Relaxed structures: P6/mmm La10Si8O3(10-10) on P4/mbm Hf3Si2(100)

3 cells of La10Si8O3(10-10) on 6 of Hf3Si2(100), with [1-210] along [001]; the film is strained by −0.1% and −0.1% in the plane and +0.2% along its normal. The learned potential PET-MAD placed the film on the substrate, for up to three pairs of terminations. DFT then relaxed up to 6 Å on each side of the interface, with the rest of the substrate held and the rest of the film rigid, and the same atoms of each slab alone.

The interface (72 Hf, 60 La, 18 O and 96 Si atoms), relaxed in r2SCAN+rVV10:
246
Lattice="10.9331 0 0 0 13.9729 0 0 0 44.8" pbc="T T F"
Si 0.001 2.727 6.565
Si 3.645 2.727 6.565
Si 7.29 2.727 6.565
Si 0.001 9.714 6.565
Si 3.645 9.714 6.565
Si 7.29 9.714 6.565
Hf 1.821 4.595 6.971
Hf 5.466 4.595 6.971
Hf 9.11 4.595 6.971
Hf 1.821 11.582 6.971
Hf 5.466 11.582 6.971
Hf 9.11 11.582 6.971
Hf 1.821 1.242 7.883
Hf 5.466 1.242 7.883
Hf 9.11 1.242 7.883
Hf 1.821 8.229 7.883
Hf 5.466 8.229 7.883
Hf 9.11 8.229 7.883
Si 0 6.122 8.216
Si 3.644 6.122 8.216
Si 7.288 6.122 8.216
Si 0 13.109 8.216
Si 3.644 13.109 8.216
Si 7.288 13.109 8.216
Hf 3.642 3.494 9.167
Hf 7.287 3.494 9.167
Hf 10.931 3.494 9.167
Hf 3.642 10.48 9.167
Hf 7.287 10.48 9.167
Hf 10.931 10.48 9.167
Si 0 0.865 9.959
Si 3.644 0.865 9.959
Si 7.289 0.865 9.959
Si 0 7.851 9.959
Si 3.644 7.851 9.959
Si 7.289 7.851 9.959
Hf 1.822 5.783 10.326
Hf 5.466 5.783 10.326
Hf 9.11 5.783 10.326
Hf 1.822 12.77 10.326
Hf 5.466 12.77 10.326
Hf 9.11 12.77 10.326
Hf 1.822 2.263 11.405
Hf 5.466 2.263 11.405
Hf 9.111 2.263 11.405
Hf 1.822 9.25 11.405
Hf 5.466 9.25 11.405
Hf 9.111 9.25 11.405
Si 0 4.357 11.741
Si 3.644 4.357 11.741
Si 7.289 4.357 11.741
Si 0 11.344 11.741
Si 3.644 11.344 11.741
Si 7.289 11.344 11.741
Hf 0 0 12.605
Hf 3.644 0 12.605
Hf 7.289 0 12.605
Hf 0 6.987 12.605
Hf 3.644 6.987 12.605
Hf 7.289 6.987 12.605
Si 0 2.629 13.469
Si 3.644 2.629 13.469
Si 7.289 2.629 13.469
Si 0 9.615 13.469
Si 3.644 9.615 13.469
Si 7.289 9.615 13.469
Hf 1.822 4.704 13.815
Hf 5.467 4.704 13.815
Hf 9.111 4.704 13.815
Hf 1.822 11.69 13.815
Hf 5.467 11.69 13.815
Hf 9.111 11.69 13.815
Hf 1.808 1.19 14.857
Hf 5.479 1.22 14.88
Hf 9.14 1.206 14.917
Hf 1.806 8.213 14.926
Hf 5.476 8.2 14.923
Hf 9.092 8.196 14.918
Si 3.639 6.147 15.243
Si 7.291 6.12 15.249
Si 3.675 13.107 15.185
Si 7.3 13.108 15.237
Si 10.91 13.092 15.226
Si 10.919 6.127 15.251
Hf 3.573 3.508 16.044
Hf 0.015 3.481 16.112
Hf 7.364 3.482 16.073
Hf 3.685 10.488 16.118
Hf 7.291 10.484 16.141
Hf 10.843 10.468 16.097
Si 3.571 0.866 16.898
Si 0.123 0.828 17.016
Si 7.332 0.859 16.959
Si 7.281 7.83 17.041
Si 3.651 7.87 17.018
Si 10.873 7.86 17.024
Hf 1.853 12.677 17.165
Hf 1.79 5.806 17.307
Hf 5.473 5.764 17.304
Hf 9.091 5.768 17.346
Hf 5.464 12.793 17.291
Hf 9.11 12.805 17.35
Hf 5.41 2.323 18.066
Hf 9.224 2.136 18.398
Hf 1.776 9.306 18.366
Hf 5.519 9.299 18.443
Hf 9.021 9.332 18.442
Hf 1.872 2.361 18.56
Si 3.701 4.358 18.616
Si 10.828 4.312 18.704
Si 10.898 11.342 18.677
Si 3.605 11.431 18.724
Si 7.315 4.171 18.756
Si 7.256 11.479 18.876
Hf 3.826 0.119 19.458
Hf 0.697 13.745 19.544
Hf 7.17 6.685 19.642
Hf 6.94 0.38 19.652
Hf 0.07 7.029 19.733
Hf 3.496 7.013 19.709
Si 1.823 4.729 20.002
Si 3.542 9.719 20.375
Si 10.912 9.79 20.484
La 5.136 3.821 21.134
La 9.122 12.511 21.13
Si 2.423 1.372 21.245
Si 0.006 1.621 21.157
La 9.137 4.117 21.218
La 5.254 12.196 21.19
La 8.653 8.528 21.719
Si 1.724 6.152 21.793
La 5.616 8.483 21.818
Si 7.157 1.318 22.247
Si 7.095 5.956 22.535
La 1.852 8.874 22.628
Si 7.181 10.806 23.004
La 1.575 3.469 23.325
La 1.558 13.252 23.403
La 4.475 1.325 23.721
La 9.658 1.416 23.948
O 4.144 3.656 23.897
La 4.086 6.054 23.858
La 10.184 6.174 23.867
La 10.001 10.653 24.016
O 9.904 3.794 24.14
La 4.302 10.737 24.094
O 4.426 8.362 24.206
O 10.018 13.048 24.225
O 3.983 13.069 24.185
O 9.562 8.35 24.375
La 7.154 3.807 24.731
La 7.175 13.075 24.872
La 7.105 8.305 24.967
Si 1.609 1.397 25.629
Si 1.64 10.709 25.624
Si 1.644 6.004 25.741
Si 5.891 1.386 26.689
Si 8.266 1.405 26.689
Si 5.891 6.044 26.689
Si 8.266 6.063 26.689
Si 5.891 10.702 26.689
Si 8.266 10.72 26.689
La 3.65 3.702 26.766
La 10.511 3.743 26.766
La 3.65 8.36 26.766
La 10.511 8.401 26.766
La 3.65 13.017 26.766
La 10.511 13.058 26.766
La 1.619 1.394 28.756
Si 4.715 1.365 28.759
Si 9.447 1.415 28.757
O 1.612 3.723 28.762
La 7.082 3.721 28.759
Si 4.715 6.023 28.759
La 1.619 6.051 28.756
Si 9.447 6.072 28.757
O 1.612 8.38 28.762
La 7.082 8.378 28.759
La 1.619 10.709 28.756
Si 4.715 10.681 28.759
Si 9.447 10.73 28.757
O 1.612 13.038 28.762
La 7.082 13.036 28.759
La 3.644 3.703 30.749
La 10.514 3.737 30.75
La 3.644 8.361 30.749
La 10.514 8.395 30.75
La 3.644 13.018 30.749
La 10.514 13.052 30.75
Si 5.891 1.38 30.826
Si 8.265 1.404 30.828
Si 5.891 6.038 30.826
Si 8.265 6.061 30.828
Si 5.891 10.695 30.826
Si 8.265 10.719 30.828
Si 1.617 1.391 31.918
Si 1.617 6.048 31.918
Si 1.617 10.706 31.918
La 7.08 3.722 32.753
La 7.08 8.38 32.753
La 7.08 13.038 32.753
La 4.352 1.393 33.507
La 9.817 1.393 33.503
O 4.341 3.722 33.509
O 9.807 3.722 33.507
La 4.352 6.051 33.507
La 9.817 6.051 33.503
O 4.341 8.38 33.509
O 9.807 8.38 33.507
La 4.352 10.709 33.507
La 9.817 10.709 33.503
O 4.341 13.037 33.509
O 9.807 13.037 33.507
La 1.613 3.723 34.256
La 1.613 8.38 34.256
La 1.613 13.038 34.256
Si 7.082 1.391 35.117
Si 7.082 6.049 35.117
Si 7.082 10.707 35.117
Si 0.424 1.391 36.195
Si 2.801 1.389 36.194
Si 0.424 6.048 36.195
Si 2.801 6.046 36.194
Si 0.424 10.706 36.195
Si 2.801 10.704 36.194
La 5.089 3.722 36.316
La 9.073 3.72 36.315
La 5.089 8.379 36.316
La 9.073 8.377 36.315
La 5.089 13.037 36.316
La 9.073 13.035 36.315
O 7.081 3.72 37.789
O 7.081 8.377 37.789
O 7.081 13.035 37.789
La 1.619 3.722 38.141
La 1.619 8.38 38.141
La 1.619 13.037 38.141
Si 3.894 1.391 38.253
Si 10.266 1.392 38.252
Si 3.894 6.048 38.253
Si 10.266 6.049 38.252
Si 3.894 10.706 38.253
Si 10.266 10.707 38.252
La 7.084 1.397 38.37
La 7.084 6.055 38.37
La 7.084 10.712 38.37

The strained slab of P6/mmm La10Si8O3(10-10) alone (60 La, 18 O and 48 Si atoms), relaxed in r2SCAN+rVV10:
126
Lattice="10.9331 0 0 0 13.9729 0 0 0 30.24" pbc="T T F"
Si 0.421 1.299 6.611
Si 2.776 1.296 6.61
La 5.001 3.624 6.583
La 9.128 3.629 6.582
Si 0.421 5.957 6.611
Si 2.776 5.954 6.61
La 5.001 8.282 6.583
La 9.128 8.287 6.582
Si 0.421 10.614 6.611
Si 2.776 10.611 6.61
La 5.001 12.939 6.583
La 9.128 12.945 6.582
Si 7.064 1.298 7.438
Si 7.064 5.955 7.438
Si 7.064 10.613 7.438
La 1.599 3.626 8.344
La 1.599 8.284 8.344
La 1.599 12.942 8.344
O 4.625 3.622 9.012
O 9.504 3.631 9.008
O 4.625 8.28 9.012
O 9.504 8.289 9.008
O 4.625 12.938 9.012
O 9.504 12.946 9.008
La 4.291 1.293 9.246
La 9.838 1.303 9.244
La 4.291 5.951 9.246
La 9.838 5.96 9.244
La 4.291 10.608 9.246
La 9.838 10.618 9.244
La 7.065 3.627 9.937
La 7.065 8.285 9.937
La 7.065 12.943 9.937
Si 1.598 1.297 10.868
Si 1.598 5.955 10.868
Si 1.598 10.612 10.868
Si 5.878 1.29 11.944
Si 8.254 1.308 11.945
Si 5.878 5.947 11.944
Si 8.254 5.966 11.945
Si 5.878 10.605 11.944
Si 8.254 10.624 11.945
La 3.638 3.605 12.021
La 10.498 3.646 12.021
La 3.638 8.263 12.021
La 10.498 8.304 12.021
La 3.638 12.921 12.021
La 10.498 12.962 12.021
La 1.606 1.297 14.011
Si 4.702 1.269 14.014
Si 9.435 1.318 14.012
O 1.6 3.626 14.018
La 7.069 3.624 14.015
Si 4.702 5.926 14.014
La 1.606 5.955 14.011
Si 9.435 5.976 14.012
O 1.6 8.284 14.018
La 7.069 8.282 14.015
La 1.606 10.612 14.011
Si 4.702 10.584 14.014
Si 9.435 10.633 14.012
O 1.6 12.942 14.018
La 7.069 12.939 14.015
La 3.632 3.606 16.004
La 10.502 3.641 16.005
La 3.632 8.264 16.004
La 10.502 8.298 16.005
La 3.632 12.922 16.004
La 10.502 12.956 16.005
Si 5.879 1.284 16.081
Si 8.253 1.307 16.083
Si 5.879 5.941 16.081
Si 8.253 5.965 16.083
Si 5.879 10.599 16.081
Si 8.253 10.623 16.083
Si 1.605 1.294 17.173
Si 1.605 5.952 17.173
Si 1.605 10.609 17.173
La 7.068 3.626 18.008
La 7.068 8.283 18.008
La 7.068 12.941 18.008
La 4.34 1.297 18.762
La 9.805 1.297 18.758
O 4.329 3.626 18.764
O 9.795 3.625 18.762
La 4.34 5.955 18.762
La 9.805 5.954 18.758
O 4.329 8.283 18.764
O 9.795 8.283 18.762
La 4.34 10.612 18.762
La 9.805 10.612 18.758
O 4.329 12.941 18.764
O 9.795 12.941 18.762
La 1.601 3.626 19.511
La 1.601 8.284 19.511
La 1.601 12.941 19.511
Si 7.07 1.295 20.372
Si 7.07 5.952 20.372
Si 7.07 10.61 20.372
Si 2.789 1.292 21.45
Si 2.789 5.95 21.45
Si 2.789 10.607 21.45
Si 0.412 1.294 21.45
Si 0.412 5.952 21.45
Si 0.412 10.609 21.45
La 5.077 3.625 21.571
La 9.061 3.623 21.57
La 5.077 8.283 21.571
La 9.061 8.281 21.57
La 5.077 12.94 21.571
La 9.061 12.939 21.57
O 7.069 3.623 23.044
O 7.069 8.281 23.044
O 7.069 12.938 23.044
La 1.607 3.626 23.396
La 1.607 8.283 23.396
La 1.607 12.941 23.396
Si 3.882 1.294 23.508
Si 10.253 1.295 23.507
Si 3.882 5.952 23.508
Si 10.253 5.953 23.507
Si 3.882 10.609 23.508
Si 10.253 10.61 23.507
La 7.072 1.3 23.625
La 7.072 5.958 23.625
La 7.072 10.616 23.625

The interface (72 Hf, 60 La, 18 O and 96 Si atoms), relaxed in r2SCAN+rVV10:
246
Lattice="10.9331 0 0 0 13.9729 0 0 0 44.8" pbc="T T F"
Hf 1.819 1.184 6.681
Hf 5.463 1.184 6.681
Hf 9.108 1.184 6.681
Hf 1.819 8.17 6.681
Hf 5.463 8.17 6.681
Hf 9.108 8.17 6.681
Si 3.642 6.174 6.92
Si 7.286 6.174 6.92
Si 10.931 6.174 6.92
Si 3.642 13.161 6.92
Si 7.286 13.161 6.92
Si 10.931 13.161 6.92
Hf 3.641 3.489 7.687
Hf 7.286 3.489 7.687
Hf 10.93 3.489 7.687
Hf 3.641 10.475 7.687
Hf 7.286 10.475 7.687
Hf 10.93 10.475 7.687
Si 3.642 0.877 8.637
Si 7.287 0.877 8.637
Si 10.931 0.877 8.637
Si 3.642 7.864 8.637
Si 7.287 7.864 8.637
Si 10.931 7.864 8.637
Hf 1.821 5.804 8.99
Hf 5.465 5.804 8.99
Hf 9.11 5.804 8.99
Hf 1.821 12.79 8.99
Hf 5.465 12.79 8.99
Hf 9.11 12.79 8.99
Hf 1.821 2.3 10.004
Hf 5.466 2.3 10.004
Hf 9.11 2.3 10.004
Hf 1.821 9.287 10.004
Hf 5.466 9.287 10.004
Hf 9.11 9.287 10.004
Si -0.001 4.351 10.363
Si 3.644 4.351 10.363
Si 7.288 4.351 10.363
Si -0.001 11.338 10.363
Si 3.644 11.338 10.363
Si 7.288 11.338 10.363
Hf 3.641 -0.001 11.245
Hf 7.285 -0.001 11.245
Hf 10.929 -0.001 11.245
Hf 3.641 6.985 11.245
Hf 7.285 6.985 11.245
Hf 10.929 6.985 11.245
Si 0 2.629 12.086
Si 3.644 2.629 12.086
Si 7.289 2.629 12.086
Si 0 9.615 12.086
Si 3.644 9.615 12.086
Si 7.289 9.615 12.086
Hf 1.822 4.704 12.432
Hf 5.467 4.704 12.432
Hf 9.111 4.704 12.432
Hf 1.822 11.69 12.432
Hf 5.467 11.69 12.432
Hf 9.111 11.69 12.432
Hf 1.822 1.21 13.505
Hf 5.467 1.21 13.505
Hf 9.111 1.21 13.505
Hf 1.822 8.197 13.505
Hf 5.467 8.197 13.505
Hf 9.111 8.197 13.505
Si 0 6.122 13.851
Si 3.644 6.122 13.851
Si 7.289 6.122 13.851
Si 0 13.109 13.851
Si 3.644 13.109 13.851
Si 7.289 13.109 13.851
Hf 3.663 3.487 14.686
Hf 7.289 3.497 14.717
Hf 10.914 3.487 14.687
Hf 3.655 10.485 14.718
Hf 7.289 10.468 14.728
Hf 10.922 10.485 14.718
Si 3.685 0.853 15.585
Si 7.289 0.857 15.594
Si 10.892 0.853 15.585
Si 3.646 7.842 15.585
Si 10.931 7.842 15.585
Si 7.289 7.852 15.615
Hf 1.822 5.778 15.912
Hf 5.477 5.801 15.921
Hf 9.1 5.801 15.921
Hf 5.487 12.75 15.925
Hf 9.09 12.75 15.925
Hf 1.822 12.808 15.953
Hf 1.821 2.263 16.899
Hf 1.822 9.328 16.888
Hf 5.502 2.31 17.003
Hf 9.076 2.31 17.003
Hf 5.431 9.245 17.029
Hf 9.146 9.245 17.029
Si 3.66 4.34 17.254
Si 10.917 4.341 17.253
Si 7.288 4.38 17.343
Si 7.289 11.304 17.345
Si 0.012 11.377 17.352
Si 3.632 11.377 17.352
Hf 0.105 6.953 18.234
Hf 3.54 6.952 18.234
Hf 10.688 0 18.286
Hf 7.287 6.929 18.27
Hf 7.288 13.929 18.329
Hf 3.89 13.971 18.285
Si 0.079 2.574 18.979
Si 3.561 2.572 18.976
Si 7.289 2.665 19.036
Si 0.245 9.552 19.033
Si 3.398 9.551 19.032
Si 7.288 9.435 19.076
Hf 1.822 4.559 19.178
Hf 5.361 4.826 19.311
Hf 9.216 4.828 19.308
Hf 5.489 11.428 19.32
Hf 9.088 11.429 19.32
Hf 1.823 12.052 19.439
Si 2.969 0.736 20.86
Si 0.667 0.758 20.866
La 5.294 8.176 20.936
La 9.283 8.178 20.935
Si 0.471 5.897 21.002
Si 3.166 5.904 21.001
Si 3.251 10.55 21.159
Si 0.386 10.557 21.158
La 5.368 2.726 21.308
La 9.199 2.739 21.316
Si 7.288 5.632 21.315
Si 7.287 10.595 21.472
La 5.39 13.086 21.478
La 9.178 13.098 21.471
Si 7.284 0.999 22.868
La 1.833 3.604 22.911
La 1.8 8.074 23.003
La 1.816 12.466 23.197
La 4.82 5.691 23.562
La 9.757 5.706 23.566
La 4.841 10.316 23.677
La 9.725 10.33 23.674
O 4.467 3.381 23.824
O 10.043 3.391 23.855
La 4.327 1.027 23.962
La 10.249 1.041 23.959
O 4.668 8.003 23.986
O 9.97 8.02 23.973
O 4.462 12.626 24.061
O 10.126 12.637 24.056
La 7.301 3.304 24.728
La 7.285 7.992 24.716
La 7.287 12.71 24.779
Si 1.823 5.685 25.269
Si 1.828 10.274 25.36
Si 1.82 1.044 25.527
Si 6.101 1.01 26.491
Si 8.477 1.029 26.492
Si 6.101 5.668 26.491
Si 8.477 5.687 26.492
Si 6.101 10.325 26.491
Si 8.477 10.344 26.492
La 3.86 3.326 26.568
La 10.721 3.367 26.568
La 3.86 7.984 26.568
La 10.721 8.025 26.568
La 3.86 12.641 26.568
La 10.721 12.682 26.568
La 1.829 1.018 28.558
Si 4.925 0.989 28.561
Si 9.657 1.038 28.559
O 1.822 3.347 28.564
La 7.292 3.345 28.561
Si 4.925 5.647 28.561
La 1.829 5.675 28.558
Si 9.657 5.696 28.559
O 1.822 8.004 28.564
La 7.292 8.002 28.561
La 1.829 10.333 28.558
Si 4.925 10.304 28.561
Si 9.657 10.354 28.559
O 1.822 12.662 28.564
La 7.292 12.66 28.561
Si 6.101 1.004 30.628
Si 8.476 1.028 30.63
La 3.854 3.327 30.551
La 10.724 3.361 30.552
Si 6.101 5.662 30.628
Si 8.476 5.685 30.63
La 3.854 7.984 30.551
La 10.724 8.019 30.552
Si 6.101 10.319 30.628
Si 8.476 10.343 30.63
La 3.854 12.642 30.551
La 10.724 12.676 30.552
Si 1.827 1.015 31.72
Si 1.827 5.672 31.72
Si 1.827 10.33 31.72
La 7.29 3.346 32.555
La 7.29 8.004 32.555
La 7.29 12.662 32.555
La 4.562 1.017 33.309
La 10.027 1.017 33.305
O 4.551 3.346 33.311
O 10.017 3.346 33.309
La 4.562 5.675 33.309
La 10.027 5.675 33.305
O 4.551 8.004 33.311
O 10.017 8.003 33.309
La 4.562 10.333 33.309
La 10.027 10.332 33.305
O 4.551 12.661 33.311
O 10.017 12.661 33.309
La 1.823 3.347 34.058
La 1.823 8.004 34.058
La 1.823 12.662 34.058
Si 7.292 1.015 34.919
Si 7.292 5.673 34.919
Si 7.292 10.33 34.919
Si 0.635 1.014 35.997
Si 3.011 1.013 35.997
Si 0.635 5.672 35.997
Si 3.011 5.67 35.997
Si 0.635 10.33 35.997
Si 3.011 10.328 35.997
La 5.299 3.346 36.117
La 9.283 3.344 36.117
La 5.299 8.003 36.117
La 9.283 8.001 36.117
La 5.299 12.661 36.117
La 9.283 12.659 36.117
O 7.291 3.344 37.591
O 7.291 8.001 37.591
O 7.291 12.659 37.591
La 1.829 3.346 37.943
La 1.829 8.004 37.943
La 1.829 12.661 37.943
Si 4.105 1.015 38.055
Si 10.476 1.016 38.054
Si 4.105 5.672 38.055
Si 10.476 5.673 38.054
Si 4.105 10.33 38.055
Si 10.476 10.331 38.054
La 7.294 1.021 38.172
La 7.294 5.678 38.172
La 7.294 10.336 38.172

The interface (72 Hf, 60 La, 18 O and 96 Si atoms), relaxed in r2SCAN+rVV10:
246
Lattice="10.9331 0 0 0 13.9729 0 0 0 46.08" pbc="T T F"
Si 0.001 2.727 7.104
Si 3.645 2.727 7.104
Si 7.29 2.727 7.104
Si 0.001 9.714 7.104
Si 3.645 9.714 7.104
Si 7.29 9.714 7.104
Hf 1.821 4.595 7.51
Hf 5.466 4.595 7.51
Hf 9.11 4.595 7.51
Hf 1.821 11.582 7.51
Hf 5.466 11.582 7.51
Hf 9.11 11.582 7.51
Hf 1.821 1.242 8.422
Hf 5.466 1.242 8.422
Hf 9.11 1.242 8.422
Hf 1.821 8.229 8.422
Hf 5.466 8.229 8.422
Hf 9.11 8.229 8.422
Si 0 6.122 8.755
Si 3.644 6.122 8.755
Si 7.288 6.122 8.755
Si 0 13.109 8.755
Si 3.644 13.109 8.755
Si 7.288 13.109 8.755
Hf 3.642 3.494 9.707
Hf 7.287 3.494 9.707
Hf 10.931 3.494 9.707
Hf 3.642 10.48 9.707
Hf 7.287 10.48 9.707
Hf 10.931 10.48 9.707
Si 0 0.865 10.498
Si 3.644 0.865 10.498
Si 7.289 0.865 10.498
Si 0 7.851 10.498
Si 3.644 7.851 10.498
Si 7.289 7.851 10.498
Hf 1.822 5.783 10.865
Hf 5.466 5.783 10.865
Hf 9.11 5.783 10.865
Hf 1.822 12.77 10.865
Hf 5.466 12.77 10.865
Hf 9.11 12.77 10.865
Hf 1.822 2.263 11.944
Hf 5.466 2.263 11.944
Hf 9.111 2.263 11.944
Hf 1.822 9.25 11.944
Hf 5.466 9.25 11.944
Hf 9.111 9.25 11.944
Si 0 4.357 12.28
Si 3.644 4.357 12.28
Si 7.289 4.357 12.28
Si 0 11.344 12.28
Si 3.644 11.344 12.28
Si 7.289 11.344 12.28
Hf 0 0 13.144
Hf 3.644 0 13.144
Hf 7.289 0 13.144
Hf 0 6.987 13.144
Hf 3.644 6.987 13.144
Hf 7.289 6.987 13.144
Si 0 2.629 14.008
Si 3.644 2.629 14.008
Si 7.289 2.629 14.008
Si 0 9.615 14.008
Si 3.644 9.615 14.008
Si 7.289 9.615 14.008
Hf 1.822 4.704 14.354
Hf 5.467 4.704 14.354
Hf 9.111 4.704 14.354
Hf 1.822 11.69 14.354
Hf 5.467 11.69 14.354
Hf 9.111 11.69 14.354
Hf 1.814 1.205 15.407
Hf 5.462 1.221 15.43
Hf 9.13 1.205 15.406
Hf 1.822 8.205 15.472
Hf 5.458 8.191 15.472
Hf 9.107 8.208 15.457
Si 0.003 6.138 15.806
Si 3.628 6.115 15.794
Si 7.293 6.123 15.77
Si 0.005 13.103 15.752
Si 3.654 13.096 15.763
Si 7.282 13.103 15.759
Hf 3.589 3.483 16.634
Hf 7.33 3.479 16.593
Hf 0.004 10.473 16.617
Hf 0.014 3.504 16.665
Hf 3.671 10.464 16.662
Hf 7.258 10.475 16.651
Si 0.011 0.848 17.495
Si 3.576 0.863 17.469
Si 7.368 0.867 17.461
Si 3.616 7.82 17.598
Si 7.314 7.835 17.562
Si 10.91 7.931 17.579
Hf 5.459 5.758 17.819
Hf 1.845 12.707 17.808
Hf 9.114 12.708 17.8
Hf 5.463 12.846 17.822
Hf 1.793 5.809 17.904
Hf 9.111 5.772 17.852
Hf 5.479 2.19 18.739
Hf 5.477 9.286 18.794
Hf 1.775 2.335 18.938
Hf 9.168 2.381 18.881
Hf 8.997 9.39 19.05
Si 7.215 4.28 19.142
Hf 1.909 9.329 19.056
Si 0.018 11.284 19.184
Si 3.667 4.263 19.29
Si 0.049 4.41 19.404
Si 3.778 11.376 19.369
Si 7.152 11.415 19.367
Hf 3.324 0.068 20.033
Hf 7.697 0.068 20.013
Hf 10.693 7.176 20.122
Hf 0.047 13.803 20.086
Hf 7.127 6.822 20.242
Hf 3.824 6.692 20.343
Si 8.955 4.819 20.645
La 5.697 3.653 21.677
Si 2.647 3.961 21.703
O 5.517 6.481 21.703
Si 2.144 8.375 21.706
Si 8.777 8.524 21.786
La 5.452 9.14 21.808
La 5.57 13.252 21.904
La 0.056 2.01 22.125
La 0.095 10.813 22.156
Si 2.122 13.354 22.198
Si 8.992 13.378 22.173
La 0.29 5.96 22.456
O 5.672 1.554 22.849
O 5.568 11.162 22.889
La 3.718 6.219 23.889
La 7.568 6.298 23.861
La 3.644 1.629 24.052
Si 9.855 8.539 24.105
Si 1.339 8.553 24.071
La 7.591 10.958 24.131
La 7.553 1.545 24.194
Si 1.404 3.893 24.237
La 3.594 11.02 24.196
Si 9.932 3.921 24.32
Si 1.29 13.273 24.324
Si 9.877 13.267 24.296
Si 5.609 8.556 25.145
Si 5.657 4.045 25.159
Si 5.615 13.258 25.424
La 0.163 6.27 26.15
La 0.131 10.884 26.127
La 0.162 1.635 26.18
O 2.875 1.611 26.899
O 8.343 1.611 26.9
La 2.886 3.94 26.895
La 8.353 3.94 26.898
O 2.875 6.269 26.899
O 8.343 6.269 26.9
La 2.886 8.598 26.895
La 8.353 8.598 26.898
O 2.875 10.926 26.899
O 8.343 10.927 26.9
La 2.886 13.255 26.895
La 8.353 13.256 26.898
La 5.614 1.613 27.648
La 5.614 6.27 27.648
La 5.614 10.928 27.648
Si 0.151 3.94 28.482
Si 0.151 8.597 28.482
Si 0.151 13.255 28.482
Si 4.426 3.933 29.575
Si 6.801 3.952 29.575
Si 4.426 8.591 29.575
Si 6.801 8.609 29.575
Si 4.426 13.248 29.575
Si 6.801 13.267 29.575
La 2.185 1.591 29.651
La 9.046 1.632 29.651
La 2.185 6.249 29.651
La 9.046 6.29 29.651
La 2.185 10.906 29.651
La 9.046 10.947 29.651
O 0.147 1.612 31.648
La 5.617 1.61 31.645
La 0.153 3.94 31.642
Si 3.249 3.912 31.644
Si 7.982 3.961 31.643
O 0.147 6.27 31.648
La 5.617 6.267 31.645
La 0.153 8.598 31.642
Si 3.249 8.57 31.644
Si 7.982 8.619 31.643
O 0.147 10.927 31.648
La 5.617 10.925 31.645
Si 3.249 13.227 31.644
La 0.153 13.256 31.642
Si 7.982 13.277 31.643
La 2.179 1.592 33.635
La 9.049 1.626 33.635
La 2.179 6.25 33.635
La 9.049 6.284 33.635
La 2.179 10.907 33.635
La 9.049 10.942 33.635
Si 4.426 3.927 33.711
Si 6.8 3.951 33.713
Si 4.426 8.585 33.711
Si 6.8 8.608 33.713
Si 4.426 13.242 33.711
Si 6.8 13.266 33.713
Si 0.139 3.934 34.798
Si 0.139 8.591 34.798
Si 0.139 13.249 34.798
La 5.612 1.612 35.685
La 5.612 6.27 35.685
La 5.612 10.928 35.685
La 2.811 3.938 36.352
La 8.402 3.944 36.36
La 2.811 8.595 36.352
La 8.402 8.601 36.36
La 2.811 13.253 36.352
La 8.402 13.259 36.36
O 3.107 1.608 36.638
O 3.107 6.266 36.638
O 3.107 10.923 36.638
O 8.107 1.615 36.652
O 8.107 6.273 36.652
O 8.107 10.93 36.652
La 0.139 1.61 37.35
La 0.139 6.268 37.35
La 0.139 10.925 37.35
Si 5.606 3.93 38.139
Si 5.606 8.588 38.139
Si 5.606 13.246 38.139
La 3.55 1.607 38.988
La 7.67 1.614 38.995
Si 1.328 3.932 39.04
Si 9.886 3.938 39.041
La 3.55 6.265 38.988
La 7.67 6.272 38.995
Si 1.328 8.589 39.04
Si 9.886 8.595 39.041
La 3.55 10.922 38.988
La 7.67 10.929 38.995
Si 1.328 13.247 39.04
Si 9.886 13.253 39.041
